Relaxed structures: I41md NbP(103) on P63mc CdSe(10-10)

5 cells of NbP(103) on 4 of CdSe(10-10), with [3-3-1] along [1-210]; the film is strained by +1.3% and −4.7% in the plane and +1.3% along its normal. The learned potential PET-MAD placed the film on the substrate, for up to three pairs of terminations. DFT then relaxed up to 6 Å on each side of the interface, with the rest of the substrate held and the rest of the film rigid, and the same atoms of each slab alone.

The strained slab of I41md NbP(103) alone (50 Nb and 50 P atoms), relaxed in r2SCAN+rVV10:
100
Lattice="8.6569 0 0 0 14.0974 0 0 0 25.6" pbc="T T F"
P 5.407 2.105 7.196
P 7.139 4.924 7.196
P 0.213 7.744 7.196
P 1.944 10.563 7.196
P 3.676 13.383 7.196
P 8.212 0.352 7.821
P 1.287 3.172 7.821
P 3.018 5.991 7.821
P 4.749 8.811 7.821
P 6.481 11.63 7.821
Nb 3.162 1.58 7.99
Nb 4.894 4.4 7.99
Nb 6.625 7.219 7.99
Nb 8.356 10.039 7.99
Nb 1.431 12.858 7.99
Nb 7.547 2.703 8.451
Nb 0.621 5.523 8.451
Nb 2.353 8.342 8.451
Nb 4.084 11.162 8.451
Nb 5.816 13.981 8.451
P 2.023 0.401 9.811
P 3.754 3.22 9.81
P 5.486 6.039 9.81
P 7.217 8.859 9.811
P 0.291 11.678 9.81
P 6.381 1.498 10.361
Nb 1.409 2.806 10.372
P 8.112 4.317 10.361
Nb 3.14 5.626 10.372
P 1.187 7.137 10.361
Nb 4.872 8.445 10.372
P 2.918 9.956 10.361
Nb 6.603 11.265 10.372
P 4.649 12.775 10.361
Nb 8.335 14.084 10.372
Nb 4.035 1.049 11.052
Nb 5.767 3.869 11.052
Nb 7.498 6.688 11.052
Nb 0.573 9.508 11.052
Nb 2.304 12.327 11.052
P 0.251 1.617 12.263
P 1.982 4.436 12.263
P 3.713 7.256 12.263
P 5.445 10.075 12.263
P 7.176 12.895 12.263
Nb 6.576 1.186 12.913
P 4.578 2.673 12.934
Nb 8.308 4.006 12.913
P 6.31 5.492 12.934
Nb 1.382 6.825 12.913
P 8.041 8.312 12.934
Nb 3.113 9.645 12.913
P 1.115 11.131 12.934
Nb 4.845 12.464 12.913
P 2.847 13.951 12.934
Nb 2.246 2.254 13.581
Nb 3.978 5.074 13.581
Nb 5.709 7.893 13.581
Nb 7.44 10.713 13.581
Nb 0.515 13.532 13.581
P 7.156 2.788 14.803
P 0.23 5.608 14.803
P 1.962 8.427 14.803
P 3.693 11.247 14.803
P 5.425 14.066 14.803
P 1.044 1.081 15.447
Nb 4.796 2.384 15.439
P 2.775 3.901 15.447
Nb 6.528 5.203 15.439
P 4.506 6.72 15.447
Nb 8.259 8.023 15.439
P 6.238 9.54 15.447
Nb 1.334 10.842 15.439
P 7.969 12.359 15.447
Nb 3.065 13.662 15.439
Nb 7.37 0.668 16.225
Nb 0.444 3.487 16.225
Nb 2.176 6.306 16.225
Nb 3.907 9.126 16.225
Nb 5.638 11.945 16.225
P 3.604 1.186 17.328
P 5.335 4.005 17.328
P 7.067 6.825 17.328
P 0.141 9.644 17.328
P 1.873 12.464 17.328
Nb 1.308 0.712 17.819
Nb 3.039 3.531 17.819
Nb 4.771 6.351 17.819
Nb 6.502 9.17 17.819
Nb 8.234 11.99 17.819
P 8.141 2.218 18.319
P 1.215 5.037 18.319
P 2.946 7.857 18.319
P 4.678 10.676 18.319
P 6.409 13.496 18.319
Nb 5.692 1.801 18.361
Nb 7.424 4.621 18.361
Nb 0.498 7.44 18.361
Nb 2.229 10.26 18.361
Nb 3.961 13.079 18.361
